Crystal record: TlInSeCl6 (I-4)

TlInSeCl6 was modelled from Tl2SeBr6 (I4/m; itself a constructed crystal) by replacing 50% of the Tl by In in an ordered pattern, then replacing Br by Cl.

r2SCAN: meta-GGA DFT (our DFT code), gave the structure
G0W0@HSE06: many-body GW (VASP), at the r2SCAN geometry
PBEsol: plane-wave DFT (our DFT code), relaxed for itself

Computing times, on virtual CPUs of a shared AMD EPYC server
Method | k-points | One run
r2SCAN (our DFT code) | 5×5×5 | 71 s on 1 CPU
PBEsol (our DFT code) | 5×5×5 | 35 s on 1 CPU
SCAN (GPAW) | 5×5×5 | not given
TM (VASP) | 5×5×5 | not given
N12-SX (VASP) | 3×3×3 | not given
HSE06 (our DFT code) | 3×3×3 | 59 s on 1 CPU
G0W0@HSE06 (VASP) | 2×2×2 | not given
evGW0@PBEsol (VASP) | 2×2×2 | not given
G0W0+BSE (VASP) | 5×5×5 | not given
One run is the wall time to compute the 9-atom cell from scratch, at fixed geometry with those k-points, plus any analysis of its bands, orbitals and charges, which differs between methods. The time of a method with +BSE in its name includes its semilocal bands and screening, but not the run whose gap it borrows.

The relaxed crystal lies within 0.1 Å of the higher symmetry F-43m. In a test of crystals so near a higher symmetry, about one in twenty had stopped over 1 meV per atom short of its minimum. The G0W0@HSE06 gap is rough, as its basis and k-mesh aren't fully converged. Spin-orbit coupling is left out of the properties listed below, though the crystal holds Tl.

{"space_group": "I-4 (No. 82)", "abc_angstrom": [7.01, 7.01, 9.907], "angles": [90, 90, 90], "sites": [["Se", "2a", 0, 0, 0], ["Cl", "4e", 0, 0, 0.2436], ["Cl", "8g", 0.2421, 0.2449, 0], ["In", "2c", 0, 0.5, 0.25], ["Tl", "2d", 0.5, 0, 0.25]]}

Se has 6 Cl at 2.41 Å.

Band gap (eV): r2SCAN gives 2.31, G0W0@HSE06 gives 3.95, PBEsol gives 2.00
Formation energy (eV/atom): r2SCAN gives −0.758, PBEsol gives −0.680
Volume per atom (Å³): r2SCAN gives 27.05, PBEsol gives 25.67
Harmonic-mean electron mass (m_e): r2SCAN gives 0.559, PBEsol gives 0.503
Long-wavelength refractive index: r2SCAN gives 2.12, PBEsol gives 2.27
Highest TO phonon at Γ (cm⁻¹): r2SCAN gives 290, PBEsol gives 290

In r2SCAN the gap is indirect; the valence edge is mainly In s and Cl p; the conduction edge is mainly Se p and Cl p. The self-consistent evGW0@PBEsol in the program VASP gives a band gap of 3.77 eV. Excitons were added by the Bethe-Salpeter equation (G0W0+BSE, in VASP), on r2SCAN bands moved rigidly to the gap of G0W0@HSE06. In tests, such excitons' binding energies lay 10 to 90% above those of published calculations. The ions are held still. In a polar crystal their screening weakens the real binding, at times severalfold if it is well under 1 eV. The equation's k-mesh and limited bands can put its refractive index 5% off, or 10% near the absorption edge. Too narrow a borrowed gap puts the excitons too low by as much, and an index too high. In G0W0+BSE, the lowest direct exciton's binding energy is 0.46 eV and the mean refractive index at 589 nm is 2.24. The binding energy counts from the smallest direct gap, and that exciton is dark or weak.

At 0 K, r2SCAN finds a vibration that is very soft or unstable.